Relaxed structures: Zn3TlPAs2

Biaxial strain was applied to Zn3TlPAs2 in the (0001) plane. Positive strain is tensile. Indices refer to the conventional cell of the ordered crystal (P-6m2). The atoms and the rest of the lattice relaxed, so that the only stress is the imposed one.

Zn3TlPAs2 (P-6m2), unstable to distortion according to a learned potential, relaxed in optB88-vdW (CP2K):
{"group": "P-6m2", "cell": {"a": 4.016, "c": 11.49}, "sites": [["As", "2h", "1/3", "2/3", 0.1957], ["P", "1f", "2/3", "1/3", 0.5], ["Tl", "1a", 0, 0, 0], ["Zn", "1d", "1/3", "2/3", 0.5], ["Zn", "2i", "2/3", "1/3", 0.2869]]}

Zn3TlPAs2 (P-6m2), -1% biaxial strain in the (0001) plane, relaxed in r2SCAN (VASP):
{"group": "P-6m2", "cell": {"a": 3.913, "c": 11.273}, "sites": [["As", "2h", "1/3", "2/3", 0.1951], ["P", "1f", "2/3", "1/3", 0.5], ["Tl", "1a", 0, 0, 0], ["Zn", "1d", "1/3", "2/3", 0.5], ["Zn", "2i", "2/3", "1/3", 0.2865]]}

Zn3TlPAs2 (P-6m2), -1% biaxial strain in the (0001) plane, relaxed in PBEsol (Quantum ESPRESSO) (doubtful):
{"group": "P-6m2", "cell": {"a": 3.881, "c": 11.147}, "sites": [["As", "2h", "1/3", "2/3", 0.1914], ["P", "1f", "2/3", "1/3", 0.5], ["Tl", "1a", 0, 0, 0], ["Zn", "1d", "1/3", "2/3", 0.5], ["Zn", "2i", "2/3", "1/3", 0.2865]]}

Zn3TlPAs2 (P-6m2), -1% biaxial strain in the (0001) plane, relaxed in optB88-vdW (CP2K):
{"group": "P-6m2", "cell": {"a": 3.976, "c": 11.56}, "sites": [["As", "2h", "1/3", "2/3", 0.1948], ["P", "1f", "2/3", "1/3", 0.5], ["Tl", "1a", 0, 0, 0], ["Zn", "1d", "1/3", "2/3", 0.5], ["Zn", "2i", "2/3", "1/3", 0.2881]]}

Zn3TlPAs2 (P-6m2), -0.5% biaxial strain in the (0001) plane, relaxed in r2SCAN (VASP):
{"group": "P-6m2", "cell": {"a": 3.933, "c": 11.244}, "sites": [["As", "2h", "1/3", "2/3", 0.1956], ["P", "1f", "2/3", "1/3", 0.5], ["Tl", "1a", 0, 0, 0], ["Zn", "1d", "1/3", "2/3", 0.5], ["Zn", "2i", "2/3", "1/3", 0.2859]]}

Zn3TlPAs2 (P-6m2), -0.5% biaxial strain in the (0001) plane, relaxed in PBEsol (Quantum ESPRESSO) (doubtful):
{"group": "P-6m2", "cell": {"a": 3.901, "c": 11.113}, "sites": [["As", "2h", "1/3", "2/3", 0.1918], ["P", "1f", "2/3", "1/3", 0.5], ["Tl", "1a", 0, 0, 0], ["Zn", "1d", "1/3", "2/3", 0.5], ["Zn", "2i", "2/3", "1/3", 0.2859]]}

Zn3TlPAs2 (P-6m2), -0.5% biaxial strain in the (0001) plane, relaxed in optB88-vdW (CP2K):
{"group": "P-6m2", "cell": {"a": 3.996, "c": 11.528}, "sites": [["As", "2h", "1/3", "2/3", 0.1953], ["P", "1f", "2/3", "1/3", 0.5], ["Tl", "1a", 0, 0, 0], ["Zn", "1d", "1/3", "2/3", 0.5], ["Zn", "2i", "2/3", "1/3", 0.2876]]}

Zn3TlPAs2 (P-6m2), +0.5% biaxial strain in the (0001) plane, relaxed in r2SCAN (VASP):
{"group": "P-6m2", "cell": {"a": 3.972, "c": 11.166}, "sites": [["As", "2h", "1/3", "2/3", 0.1968], ["P", "1f", "2/3", "1/3", 0.5], ["Tl", "1a", 0, 0, 0], ["Zn", "1d", "1/3", "2/3", 0.5], ["Zn", "2i", "2/3", "1/3", 0.2842]]}

Zn3TlPAs2 (P-6m2), +0.5% biaxial strain in the (0001) plane, relaxed in PBEsol (Quantum ESPRESSO) (doubtful):
{"group": "P-6m2", "cell": {"a": 3.94, "c": 11.025}, "sites": [["As", "2h", "1/3", "2/3", 0.1928], ["P", "1f", "2/3", "1/3", 0.5], ["Tl", "1a", 0, 0, 0], ["Zn", "1d", "1/3", "2/3", 0.5], ["Zn", "2i", "2/3", "1/3", 0.284]]}

Zn3TlPAs2 (P-6m2), +0.5% biaxial strain in the (0001) plane, relaxed in optB88-vdW (CP2K):
{"group": "P-6m2", "cell": {"a": 4.036, "c": 11.438}, "sites": [["As", "2h", "1/3", "2/3", 0.196], ["P", "1f", "2/3", "1/3", 0.5], ["Tl", "1a", 0, 0, 0], ["Zn", "1d", "1/3", "2/3", 0.5], ["Zn", "2i", "2/3", "1/3", 0.2856]]}

Zn3TlPAs2 (P-6m2), +1% biaxial strain in the (0001) plane, relaxed in r2SCAN (VASP):
{"group": "P-6m2", "cell": {"a": 3.992, "c": 11.098}, "sites": [["As", "2h", "1/3", "2/3", 0.1979], ["P", "1f", "2/3", "1/3", 0.5], ["Tl", "1a", 0, 0, 0], ["Zn", "1d", "1/3", "2/3", 0.5], ["Zn", "2i", "2/3", "1/3", 0.2826]]}

Zn3TlPAs2 (P-6m2), +1% biaxial strain in the (0001) plane, relaxed in PBEsol (Quantum ESPRESSO) (doubtful):
{"group": "P-6m2", "cell": {"a": 3.96, "c": 10.957}, "sites": [["As", "2h", "1/3", "2/3", 0.1938], ["P", "1f", "2/3", "1/3", 0.5], ["Tl", "1a", 0, 0, 0], ["Zn", "1d", "1/3", "2/3", 0.5], ["Zn", "2i", "2/3", "1/3", 0.2826]]}

Zn3TlPAs2 (P-6m2), +1% biaxial strain in the (0001) plane, relaxed in optB88-vdW (CP2K):
{"group": "P-6m2", "cell": {"a": 4.056, "c": 11.381}, "sites": [["As", "2h", "1/3", "2/3", 0.1968], ["P", "1f", "2/3", "1/3", 0.5], ["Tl", "1a", 0, 0, 0], ["Zn", "1d", "1/3", "2/3", 0.5], ["Zn", "2i", "2/3", "1/3", 0.2843]]}

Zn3TlPAs2 (P-6m2), +1% biaxial strain in the (0001) plane, other dimensions held, relaxed in r2SCAN (VASP):
{"group": "P-6m2", "cell": {"a": 3.992, "c": 11.21}, "sites": [["As", "2h", "1/3", "2/3", 0.1981], ["P", "1f", "2/3", "1/3", 0.5], ["Tl", "1a", 0, 0, 0], ["Zn", "1d", "1/3", "2/3", 0.5], ["Zn", "2i", "2/3", "1/3", 0.284]]}

Zn3TlPAs2 (P-6m2), +1% biaxial strain in the (0001) plane, other dimensions held, relaxed in PBEsol (Quantum ESPRESSO) (doubtful):
{"group": "P-6m2", "cell": {"a": 3.96, "c": 11.079}, "sites": [["As", "2h", "1/3", "2/3", 0.194], ["P", "1f", "2/3", "1/3", 0.5], ["Tl", "1a", 0, 0, 0], ["Zn", "1d", "1/3", "2/3", 0.5], ["Zn", "2i", "2/3", "1/3", 0.2841]]}

Zn3TlPAs2 (P-6m2), +1% biaxial strain in the (0001) plane, other dimensions held, relaxed in optB88-vdW (CP2K):
{"group": "P-6m2", "cell": {"a": 4.056, "c": 11.493}, "sites": [["As", "2h", "1/3", "2/3", 0.1969], ["P", "1f", "2/3", "1/3", 0.5], ["Tl", "1a", 0, 0, 0], ["Zn", "1d", "1/3", "2/3", 0.5], ["Zn", "2i", "2/3", "1/3", 0.2853]]}
